Relaxed point defects in GaAlTe2 (Cm)

Each is one defect in a periodic cell, named by the atoms that it adds and removes. Nearby atoms may have rearranged, and its site needn't be the most stable one. Unless it was free, the lattice is the bulk crystal's, which may come from another functional.

Te in place of one Ga atom (Al12Ga11Te25, charge +3), loosely relaxed in r2SCAN+rVV10:
48
Lattice="-8.8985 6.1354 0.0342 -2.9139 4.0903 10.2316 8.8985 10.2257 -0.0342" pbc="T T T"
Ga -0.043 8.163 0.062
Ga -0.064 4.171 0.165
Te 5.077 12.257 0.745
Te 5.065 8.179 0.787
Te -3.909 6.168 0.858
Te -3.918 10.185 0.912
Te 1.367 14.215 0.928
Te 1.501 6.125 1.002
Te -7.483 8.153 0.994
Te 1.479 10.211 0.986
Al -2.32 4.14 1.288
Al -2.199 8.179 1.282
Al -2.251 12.209 1.284
Al 6.543 10.206 1.452
Ga 0.45 6.247 3.515
Ga 0.389 10.19 3.483
Ga 0.369 14.184 3.497
Ga -8.463 8.135 3.568
Te -1.349 4.092 3.788
Te -1.388 8.165 3.802
Te -1.396 12.22 3.777
Te -1.271 16.318 3.837
Te -5.013 6.126 4.608
Te 3.886 12.186 4.602
Te 3.931 8.156 4.746
Te -4.944 10.246 4.769
Al 2.258 14.26 5.094
Al -6.588 8.209 5.189
Al 2.197 10.168 5.164
Al -6.661 12.265 5.239
Te -2.188 4.051 6.83
Al -4 6.086 7.068
Al 4.911 12.223 7.061
Al -4.084 10.252 7.304
Al -4.074 14.251 7.3
Te 1.143 14.281 7.516
Te -7.652 8.122 7.606
Te 1.229 10.258 7.634
Te -7.802 12.295 7.638
Te -2.395 16.295 7.635
Te -2.486 8.158 7.744
Te -2.379 12.23 7.672
Ga -6.139 6.014 8.366
Ga 2.776 12.334 8.391
Ga -6.247 10.274 8.479
Ga -6.215 14.298 8.54
Te 5.874 14.242 10.009
Ga -3.058 16.172 10.222

Te in place of one Ga atom (Al12Ga11Te25, charge -1), relaxed in r2SCAN+rVV10:
48
Lattice="-8.8985 6.1354 0.0342 -2.9139 4.0903 10.2316 8.8985 10.2257 -0.0342" pbc="T T T"
Ga 0.011 12.287 0.031
Ga 0.18 4.215 0.131
Ga -8.881 6.156 0.103
Ga 0.132 8.105 0.101
Te 2.004 6.211 0.459
Te 5.101 8.257 0.841
Te -3.707 10.199 0.828
Te -3.759 6.186 0.939
Te 5.193 12.385 0.855
Te 1.532 14.329 0.915
Te 1.494 10.264 0.981
Te -7.403 8.183 1.059
Al 6.774 10.28 1.223
Al -2.148 12.315 1.213
Al -2.01 4.206 1.399
Al -2.018 8.161 1.396
Te 0.735 5.577 3.012
Ga 0.298 10.185 3.449
Ga 0.427 14.334 3.391
Ga -8.561 8.271 3.535
Te -1.322 12.342 3.714
Te -1.323 16.331 3.758
Te -1.59 8.409 3.917
Te -1.638 3.911 4.008
Te 3.864 8.159 4.668
Te 3.84 12.257 4.704
Te -5.042 6.152 4.759
Te -4.931 10.2 4.834
Al 2.146 10.208 5.07
Al -6.639 12.198 5.145
Al 2.168 14.325 5.129
Al -6.723 8.233 5.197
Al 4.758 12.252 7.222
Al -4.126 14.304 7.229
Al -4.13 6.122 7.269
Al -4.069 10.201 7.336
Te 1.104 10.22 7.515
Te -7.802 12.261 7.548
Te -2.46 12.286 7.62
Te 1.091 14.346 7.583
Te -2.465 16.348 7.595
Te -2.484 4.068 7.653
Te -2.455 8.121 7.666
Te -7.776 8.216 7.656
Ga 2.611 12.28 8.438
Ga -6.269 14.321 8.433
Ga -6.253 6.158 8.497
Ga -6.227 10.259 8.54

Te in place of one Ga atom (Al12Ga11Te25, charge -3), loosely relaxed in r2SCAN+rVV10:
48
Lattice="-8.8985 6.1354 0.0342 -2.9139 4.0903 10.2316 8.8985 10.2257 -0.0342" pbc="T T T"
Ga 0.02 4.124 0.009
Ga 8.834 10.229 -0.017
Ga 0.043 8.129 0.052
Ga -0.003 12.302 0.062
Te -3.796 6.042 0.796
Te -7.327 8.161 0.793
Te 1.538 14.331 0.844
Te 1.629 6.151 0.915
Te 5.055 8.302 0.937
Te -3.738 10.219 0.936
Te 1.474 10.229 0.935
Al -2.262 3.804 0.972
Al 6.602 10.541 1.038
Al -2.134 8.073 1.196
Al -2.168 12.377 1.239
Te 4.812 12.309 1.758
Ga -8.326 8.164 3.3
Ga 0.528 6.043 3.392
Ga 0.439 10.228 3.443
Ga 0.549 14.353 3.358
Te -1.204 4.048 3.55
Te -1.175 16.365 3.623
Te -1.243 8.109 3.697
Te -1.263 12.319 3.726
Te -4.947 6.081 4.699
Te -4.892 10.23 4.741
Te 3.894 8.215 4.787
Te 3.863 12.248 5.027
Al -6.625 8.175 5.066
Al 2.153 10.239 5.25
Al -6.638 12.235 5.182
Al 2.169 14.305 5.213
Al -3.889 6.153 7.138
Te -8.028 8.412 7.19
Al -4.123 10.109 7.309
Al -4.118 14.31 7.341
Te 0.786 14.19 7.386
Te -2.28 8.213 7.544
Al 4.69 12.323 7.518
Te -2.404 4.017 7.584
Te -2.511 12.206 7.621
Te -7.71 12.273 7.609
Te -2.506 16.376 7.647
Te 1.111 10.21 7.686
Ga -6.347 10.018 8.374
Ga 2.439 12.47 8.51
Ga -6.259 14.314 8.534
Te -5.594 6.217 8.982

Te in place of one Ga atom (Al12Ga11Te25, charge -5), loosely relaxed in r2SCAN+rVV10:
48
Lattice="-8.8985 6.1354 0.0342 -2.9139 4.0903 10.2316 8.8985 10.2257 -0.0342" pbc="T T T"
Ga -0.043 12.777 0.079
Te -3.844 6.118 0.825
Te 1.383 6.124 0.814
Te 1.258 10.303 0.828
Te 5.056 12.247 0.846
Te -3.77 10.328 0.873
Al -2.133 4.024 1.006
Te 4.742 8.139 1.024
Al -2.213 8.178 1.154
Te -7.184 8.375 1.199
Al -2.205 12.483 1.253
Al 6.486 10.081 1.384
Te 1.822 13.967 1.467
Ga 0.411 6.086 3.329
Ga 0.377 10.246 3.344
Te -1.389 4.101 3.508
Ga -8.489 8.214 3.46
Te -1.346 8.148 3.655
Ga 0.478 14.29 3.678
Te -1.394 12.257 3.782
Te -1.35 16.353 3.828
Te -5.08 6.065 4.684
Te 3.814 12.159 4.668
Te 3.861 8.181 4.794
Te -5.05 10.166 4.772
Al 2.115 10.219 5.108
Al -6.723 12.244 5.148
Al -6.739 8.083 5.211
Al 2.283 14.215 5.397
Te -1.596 4.126 6.994
Al -3.917 5.343 7.174
Al -4.041 10.132 7.275
Al 4.885 12.915 7.252
Al -4.064 14.522 7.352
Te -2.533 7.982 7.51
Te 0.961 10.136 7.486
Te -7.7 12.286 7.619
Te -2.506 12.318 7.576
Te -7.587 8.005 7.696
Te 1.102 14.245 7.749
Te -2.518 16.645 7.662
Ga -6.207 10.176 8.45
Ga -5.929 5.868 8.539
Ga 2.786 12.146 8.52
Ga -6.244 14.406 8.465
Te 5.357 13.989 9.871
Ga -2.847 7.962 10.153
Ga -2.984 12.282 10.207

Te in place of one Ga atom (Al12Ga11Te25, charge +2, atomic moments summing to 0.6 μB), loosely relaxed in r2SCAN+rVV10:
48
Lattice="-8.8985 6.1354 0.0342 -2.9139 4.0903 10.2316 8.8985 10.2257 -0.0342" pbc="T T T"
Ga -0.031 8.163 0.043
Ga -0.169 12.1 0.004
Te 5.061 8.192 0.829
Te 5.084 12.284 0.776
Te 1.509 6.112 0.928
Te -3.907 6.164 0.852
Te -3.921 10.169 0.898
Te -7.5 8.199 1.011
Te 1.476 10.23 0.976
Te 1.346 14.229 0.973
Al -2.237 4.153 1.18
Al -2.192 8.165 1.257
Al -2.273 12.208 1.296
Al 6.527 10.229 1.555
Ga 0.464 6.164 3.433
Ga 0.397 10.187 3.471
Ga 0.352 14.204 3.542
Ga -8.492 8.233 3.579
Te -1.347 4.127 3.673
Te -1.342 8.141 3.756
Te -1.402 12.204 3.783
Te -1.261 16.356 3.923
Te -5.026 6.113 4.633
Te 3.891 12.193 4.635
Te 3.917 8.158 4.737
Te -4.938 10.225 4.76
Al 2.251 14.256 5.123
Al -6.614 8.198 5.188
Al 2.194 10.178 5.166
Al -6.667 12.246 5.188
Te -2.244 4.014 6.96
Al -3.98 6.064 7.088
Al 4.902 12.232 7.099
Al -4.063 10.216 7.285
Al -4.087 14.239 7.29
Te -7.654 8.106 7.624
Te -2.397 8.146 7.603
Te 1.222 10.258 7.641
Te -2.381 12.229 7.65
Te -7.788 12.265 7.602
Te 1.167 14.286 7.557
Te -2.42 16.284 7.658
Ga -6.105 6.031 8.405
Ga 2.784 12.321 8.429
Ga -6.223 10.249 8.479
Ga -6.23 14.278 8.52
Ga -2.99 8.269 10.208
Te 5.805 14.292 10.169

Te in place of one Ga atom (Al12Ga11Te25, charge -2, atomic moments summing to 0.6 μB), loosely relaxed in r2SCAN+rVV10:
48
Lattice="-8.8985 6.1354 0.0342 -2.9139 4.0903 10.2316 8.8985 10.2257 -0.0342" pbc="T T T"
Ga -0.045 0.044 0.018
Ga 0.054 4.102 0.018
Ga 0.031 8.143 0.031
Ga -0.015 12.279 0.04
Te -3.797 6.061 0.801
Te -7.302 8.162 0.817
Te 1.505 14.337 0.821
Te 1.604 6.15 0.894
Te 5.063 8.282 0.893
Te -3.76 10.216 0.913
Te 1.487 10.231 0.92
Al -2.206 3.896 1.046
Al -2.136 8.098 1.196
Al 6.664 10.431 1.16
Al -2.173 12.351 1.224
Te 4.935 12.285 1.794
Ga -8.326 8.175 3.322
Ga 0.561 14.314 3.343
Ga 0.542 6.089 3.389
Ga 0.434 10.221 3.421
Te -1.167 4.078 3.609
Te -1.256 8.119 3.696
Te -1.265 12.311 3.707
Te -1.136 16.34 3.683
Te -4.888 10.234 4.729
Te -4.95 6.082 4.762
Te 3.913 8.217 4.761
Te 3.856 12.234 4.957
Al -6.611 8.189 5.066
Al 2.145 10.212 5.22
Al -6.621 12.254 5.165
Al 2.174 14.291 5.189
Al -3.994 6.16 7.243
Te -7.996 8.383 7.229
Al -4.127 10.139 7.296
Al -4.106 14.301 7.314
Te 0.809 14.167 7.369
Al 4.707 12.287 7.455
Te -2.451 4.045 7.603
Te -2.337 8.194 7.568
Te -2.49 12.207 7.607
Te -7.731 12.279 7.582
Te -2.486 16.364 7.631
Te 1.097 10.186 7.658
Ga -6.343 10.082 8.376
Ga 2.454 12.422 8.457
Ga -6.247 14.308 8.515
Te -5.85 6.317 9.018

Te in place of one Al atom (Al11Ga12Te25, charge +1), relaxed in r2SCAN+rVV10:
48
Lattice="-8.8985 6.1354 0.0342 -2.9139 4.0903 10.2316 8.8985 10.2257 -0.0342" pbc="T T T"
Ga 0.04 8.187 0.004
Ga 0.024 12.279 0.031
Ga 0.044 4.069 0.081
Ga 0.029 16.337 0.058
Te 1.602 6.141 0.902
Te -3.776 6.169 0.907
Te 5.085 8.216 0.86
Te -3.763 10.246 0.881
Te 1.546 10.235 0.877
Te 5.104 12.319 0.909
Te 1.543 14.305 0.933
Te -7.348 8.164 0.968
Al -2.097 8.196 1.232
Al 6.764 10.251 1.21
Al -2.13 12.312 1.214
Al -2.109 4.119 1.27
Ga 0.404 6.141 3.252
Ga -8.397 8.11 3.447
Ga 0.493 10.29 3.353
Ga 0.461 14.305 3.417
Te -1.304 12.268 3.721
Te -1.188 4.092 3.793
Te -1.192 8.194 3.762
Te -1.299 16.35 3.755
Te 4.017 8.399 4.6
Te -4.761 9.904 4.598
Te 3.944 12.3 4.75
Te -4.939 6.045 4.805
Al 2.187 10.329 5.136
Al -6.648 8.067 5.182
Al 2.194 14.302 5.176
Te -6.536 12.238 5.273
Al -4.223 10.215 7.234
Al -4.104 6.077 7.343
Al 4.788 12.24 7.282
Al -4.182 14.286 7.259
Te -2.433 4.031 7.647
Te -7.796 8.166 7.589
Te 1.084 10.265 7.557
Te -2.508 12.229 7.563
Te 1.097 14.33 7.607
Te -2.486 16.298 7.613
Te -2.531 8.195 7.663
Te -8.172 12.343 7.858
Ga -6.259 6.147 8.537
Ga -6.412 10.34 8.451
Ga 2.635 12.292 8.472
Ga -6.376 14.275 8.451

Te in place of one Al atom (Al11Ga12Te25, charge +3), relaxed in r2SCAN+rVV10:
48
Lattice="-8.8985 6.1354 0.0342 -2.9139 4.0903 10.2316 8.8985 10.2257 -0.0342" pbc="T T T"
Ga -0.209 8.203 0.02
Te 5.15 12.2 0.841
Te -3.883 6.019 0.88
Te 1.388 6.249 0.906
Te -7.232 8.32 0.916
Te 5.247 8.366 0.852
Te -4.382 9.968 0.885
Te 1.483 10.101 0.997
Te 1.646 14.375 0.965
Al -2.115 4.063 1.23
Al 7.026 10.387 1.228
Te -2.071 12.17 1.156
Al -2.377 8.16 1.259
Ga 0.373 6.184 3.419
Ga -8.322 8.291 3.502
Ga 0.417 10.129 3.508
Ga 0.561 14.408 3.458
Te -1.294 4.081 3.727
Te -1.434 8.208 3.742
Te -1.187 12.335 3.778
Te -1.165 16.43 3.774
Te -4.907 6.11 4.743
Te 3.923 12.218 4.715
Te 3.87 8.186 4.808
Te -4.952 10.281 4.763
Al -6.552 8.187 5.2
Al 2.192 10.225 5.235
Al -6.733 12.266 5.159
Al 2.318 14.304 5.191
Al 4.809 12.267 7.234
Al -4.031 6.112 7.266
Al -4.125 10.207 7.291
Al -4.274 14.254 7.39
Te -2.359 4.034 7.55
Te -7.748 8.119 7.58
Te -2.412 8.184 7.582
Te 1.026 10.288 7.64
Te -7.888 12.183 7.565
Te -2.524 12.291 7.649
Te 1.119 14.337 7.575
Te -2.521 16.277 7.606
Ga 2.639 12.298 8.384
Ga -6.184 6.114 8.473
Ga -6.291 10.201 8.493
Ga -6.498 14.252 8.537
Ga -2.894 8.235 10.198
Ga -11.564 10.28 10.2
Ga -2.432 16.37 10.21

Te in place of one Al atom (Al11Ga12Te25, charge -1), relaxed in r2SCAN+rVV10:
48
Lattice="-8.8985 6.1354 0.0342 -2.9139 4.0903 10.2316 8.8985 10.2257 -0.0342" pbc="T T T"
Ga 0.026 8.135 0.04
Ga 0.033 12.233 0.047
Ga -0.026 4.036 0.089
Ga 0.007 16.339 0.057
Te 5.111 8.155 0.849
Te -3.786 6.149 0.931
Te -3.728 10.219 0.861
Te 1.551 10.177 0.877
Te 5.034 12.227 0.872
Te 1.529 14.296 0.915
Te 1.519 6.065 0.996
Te -7.394 8.155 0.997
Al -2.21 4.041 1.224
Al 6.756 10.215 1.242
Al -2.093 8.165 1.283
Al -2.093 12.259 1.269
Ga 0.296 5.982 3.377
Ga 0.591 10.213 3.419
Ga 0.491 14.295 3.425
Ga -8.434 8.188 3.489
Te -1.442 3.996 3.728
Te -1.184 8.155 3.788
Te -1.222 12.225 3.763
Te -1.243 16.349 3.766
Te -4.572 10.011 4.539
Te 4.196 8.31 4.557
Te 3.95 12.343 4.74
Te -5.059 6.172 4.802
Al 2.426 10.151 5.08
Al -6.656 8.447 5.188
Al 2.226 14.332 5.17
Te -7.031 11.552 5.483
Al -4.193 14.223 7.122
Al -4.268 10.295 7.172
Al -4.157 6.111 7.291
Al 4.795 12.246 7.254
Te 1.178 10.228 7.474
Te -2.468 4.071 7.636
Te -7.784 8.179 7.619
Te -2.484 12.214 7.625
Te 1.071 14.296 7.578
Te -2.527 16.276 7.645
Te -2.61 8.231 7.678
Te -8.27 12.386 8.036
Ga 2.648 12.274 8.449
Ga -6.343 14.201 8.391
Ga -6.298 6.114 8.509
Ga -6.454 10.389 8.465

Te in place of one Al atom (Al11Ga12Te25, charge -3), loosely relaxed in r2SCAN+rVV10:
48
Lattice="-8.8985 6.1354 0.0342 -2.9139 4.0903 10.2316 8.8985 10.2257 -0.0342" pbc="T T T"
Ga 0.416 4.334 0.097
Ga 0.119 8.149 0.133
Ga 0.001 12.314 0.063
Al -1.964 3.944 0.75
Te -3.719 6.014 0.843
Te -7.324 8.154 0.92
Te 5.191 8.235 0.899
Te 1.305 14.43 0.868
Te -3.762 10.131 0.966
Te 1.499 10.284 1.001
Te 4.91 12.315 1.144
Te 1.792 6.331 1.191
Al 6.791 10.347 1.167
Al -2.144 12.224 1.25
Al -2.074 8.045 1.263
Ga -8.391 8.224 3.414
Ga 0.457 14.259 3.361
Te -1.33 4.028 3.502
Ga 0.45 6.012 3.534
Ga 0.431 10.194 3.5
Te -1.254 16.378 3.7
Te -1.278 8.1 3.795
Te -1.345 12.225 3.764
Te -5.12 6.037 4.583
Te 3.88 8.084 4.802
Te 3.9 12.22 4.827
Te -4.928 10.079 4.881
Al 2.197 14.308 5.11
Al -6.672 8.026 5.171
Al 2.233 10.19 5.219
Al -6.655 12.11 5.273
Al 4.96 12.376 7.294
Te -2.302 4.07 7.426
Al -3.919 9.92 7.406
Al -4.085 14.235 7.358
Te -8.01 8.239 7.518
Te 0.998 14.142 7.551
Te -2.467 16.285 7.646
Te -1.807 8.429 7.741
Te 1.284 10.255 7.7
Te -7.711 12.193 7.692
Te -2.465 12.192 7.702
Te -4.604 6.81 8.348
Ga -6.174 10.059 8.454
Ga 2.817 12.343 8.513
Ga -6.213 14.237 8.572
Ga 1.916 16.329 8.718
Ga -3.272 4.763 9.766

Te in place of one Al atom (Al11Ga12Te25, charge -5), loosely relaxed in r2SCAN+rVV10:
48
Lattice="-8.8985 6.1354 0.0342 -2.9139 4.0903 10.2316 8.8985 10.2257 -0.0342" pbc="T T T"
Ga 0.151 8.108 0.094
Ga 0.066 12.275 0.072
Te -7.474 8.155 0.649
Te -3.776 6.008 0.73
Al -2.129 3.848 0.773
Te 1.316 14.446 0.772
Te 1.779 6.201 1.028
Te 5.203 8.172 0.965
Te -3.699 10.099 0.954
Te 1.567 10.221 0.983
Al -2.055 7.977 1.202
Al 6.808 10.294 1.282
Al -2.083 12.205 1.264
Te 5.027 12.191 1.585
Ga -8.239 8.223 3.196
Ga 0.716 14.233 3.314
Te -1.204 4.022 3.45
Ga 0.564 5.975 3.443
Ga 0.507 10.161 3.488
Te -1.194 8.053 3.721
Te -1.003 16.322 3.725
Te -1.193 12.246 3.754
Te -4.923 6.052 4.538
Te -4.792 10.191 4.741
Te 3.939 8.13 4.81
Al -6.502 8.08 4.931
Te 4.009 12.139 4.981
Al 2.403 14.29 5.118
Al -6.585 12.134 5.223
Al 2.252 10.198 5.275
Te -8.076 8.624 6.937
Al -3.951 9.945 7.31
Te 1.069 14.083 7.365
Al -4.031 14.261 7.366
Te -2.472 4.157 7.457
Te -2.01 8.289 7.55
Al 4.961 12.329 7.462
Te -7.648 12.273 7.629
Te 1.264 10.225 7.742
Te -2.445 12.174 7.663
Te -2.378 16.278 7.663
Ga -6.218 9.958 8.312
Te -5.291 6.808 8.505
Ga 2.75 12.363 8.535
Ga -6.171 14.267 8.553
Ga 0.899 16.552 9.109
Ga -3.669 4.944 9.625
Ga -2.728 8.408 10.122

Te in place of one Al atom (Al11Ga12Te25, charge +2, atomic moments summing to 0.6 μB), relaxed in r2SCAN+rVV10:
48
Lattice="-8.8985 6.1354 0.0342 -2.9139 4.0903 10.2316 8.8985 10.2257 -0.0342" pbc="T T T"
Ga -0.162 8.166 0.014
Ga 0.396 12.327 0.015
Te -4.301 9.948 0.82
Te 5.104 12.246 0.847
Te -3.871 6.05 0.874
Te 1.426 6.203 0.897
Te -7.353 8.221 0.924
Te 5.104 8.32 0.854
Te 1.475 10.133 0.963
Te 1.638 14.397 0.96
Al -2.131 4.076 1.236
Al -2.332 8.168 1.231
Al 6.877 10.317 1.215
Te -2.069 12.209 1.262
Ga 0.401 6.181 3.402
Ga -8.374 8.237 3.464
Ga 0.465 10.127 3.49
Ga 0.608 14.476 3.461
Te -1.284 4.09 3.732
Te -1.397 8.217 3.721
Te -1.231 16.402 3.757
Te -1.075 12.37 3.854
Te -4.957 10.264 4.744
Te 3.93 12.247 4.731
Te -4.875 6.15 4.765
Te 3.909 8.181 4.791
Al -6.711 12.268 5.144
Al -6.597 8.182 5.17
Al 2.233 10.219 5.216
Al 2.344 14.356 5.194
Al -4.026 6.125 7.29
Al -4.118 10.201 7.276
Al 4.805 12.279 7.252
Al -4.223 14.25 7.374
Te -7.863 12.195 7.547
Te -2.378 4.039 7.585
Te -7.754 8.129 7.576
Te -2.402 8.186 7.602
Te 1.063 10.26 7.608
Te -2.489 12.27 7.63
Te 1.135 14.341 7.576
Te -2.514 16.297 7.628
Ga 2.636 12.286 8.409
Ga -6.186 6.138 8.489
Ga -6.278 10.205 8.481
Ga -6.427 14.244 8.516
Ga -2.914 8.199 10.226
Ga -11.72 10.24 10.238

Te in place of one Al atom (Al11Ga12Te25, charge -2, atomic moments summing to 0.6 μB), relaxed in r2SCAN+rVV10:
48
Lattice="-8.8985 6.1354 0.0342 -2.9139 4.0903 10.2316 8.8985 10.2257 -0.0342" pbc="T T T"
Ga 0.013 8.136 0.029
Ga -0.024 3.987 0.072
Ga 0.021 12.237 0.07
Ga 0.011 16.361 0.065
Te 5.025 12.226 0.835
Te -3.763 6.141 0.904
Te 1.504 6.051 0.91
Te 5.123 8.169 0.86
Te -3.728 10.246 0.907
Te 1.541 10.177 0.894
Te 1.525 14.302 0.917
Te -7.385 8.143 1.046
Al -2.212 4.029 1.199
Al 6.76 10.236 1.249
Al -2.103 8.173 1.281
Al -2.096 12.265 1.306
Ga 0.258 5.926 3.276
Ga 0.582 10.185 3.437
Ga 0.497 14.296 3.437
Ga -8.454 8.204 3.513
Te -1.515 3.979 3.701
Te -1.161 8.106 3.758
Te -1.209 12.224 3.787
Te -1.254 16.337 3.778
Te 4.158 8.287 4.582
Te -4.343 9.891 4.612
Te 3.935 12.329 4.746
Te -5.102 6.21 4.78
Al 2.41 10.14 5.102
Al -6.686 8.705 5.17
Al 2.247 14.356 5.165
Te -7.14 11.519 5.303
Al -4.222 14.207 7.144
Al -4.154 6.128 7.235
Al -4.213 10.263 7.183
Al 4.791 12.255 7.259
Te 1.18 10.222 7.501
Te -2.473 4.079 7.637
Te -7.778 8.208 7.606
Te -2.472 12.236 7.632
Te 1.081 14.302 7.571
Te -2.561 8.194 7.688
Te -2.555 16.272 7.664
Te -8.242 12.369 8.208
Ga -6.419 10.418 8.429
Ga -6.354 14.176 8.435
Ga -6.286 6.143 8.468
Ga 2.645 12.276 8.453

Te in place of one Al atom (Al11Ga12Te25, charge -4, atomic moments summing to 0.5 μB), loosely relaxed in r2SCAN+rVV10:
48
Lattice="-8.8985 6.1354 0.0342 -2.9139 4.0903 10.2316 8.8985 10.2257 -0.0342" pbc="T T T"
Ga 0.133 8.115 0.088
Ga 0.054 12.288 0.068
Te -3.768 6.012 0.749
Te -7.423 8.145 0.733
Al -2.063 3.904 0.773
Te 1.335 14.426 0.809
Te 5.188 8.184 0.925
Te -3.729 10.111 0.937
Te 1.542 10.228 0.974
Te 1.782 6.244 1.07
Al -2.07 8.001 1.202
Al 6.772 10.31 1.243
Al -2.101 12.206 1.245
Te 4.956 12.256 1.414
Ga -8.292 8.204 3.267
Ga 0.609 14.237 3.327
Te -1.249 4.008 3.479
Ga 0.516 5.986 3.458
Ga 0.481 10.157 3.474
Te -1.233 8.064 3.727
Te -1.248 12.222 3.746
Te -1.109 16.337 3.713
Te -4.976 6.032 4.542
Te 3.926 8.12 4.793
Te -4.855 10.151 4.771
Te 3.963 12.177 4.913
Al -6.553 8.041 5
Al 2.318 14.308 5.109
Al 2.242 10.194 5.238
Al -6.611 12.142 5.214
Te -8.06 8.465 7.133
Al -3.949 9.954 7.32
Al 4.956 12.346 7.39
Te 1.034 14.123 7.439
Al -4.052 14.256 7.352
Te -2.416 4.129 7.46
Te -1.968 8.324 7.612
Te -7.686 12.256 7.623
Te 1.247 10.24 7.705
Te -2.456 12.18 7.656
Te -2.413 16.284 7.653
Ga -6.214 10.026 8.341
Te -5.017 6.808 8.434
Ga 2.767 12.352 8.517
Ga -6.196 14.269 8.538
Ga 1.366 16.49 8.91
Ga -3.534 4.872 9.681
Ga -2.638 8.407 10.199
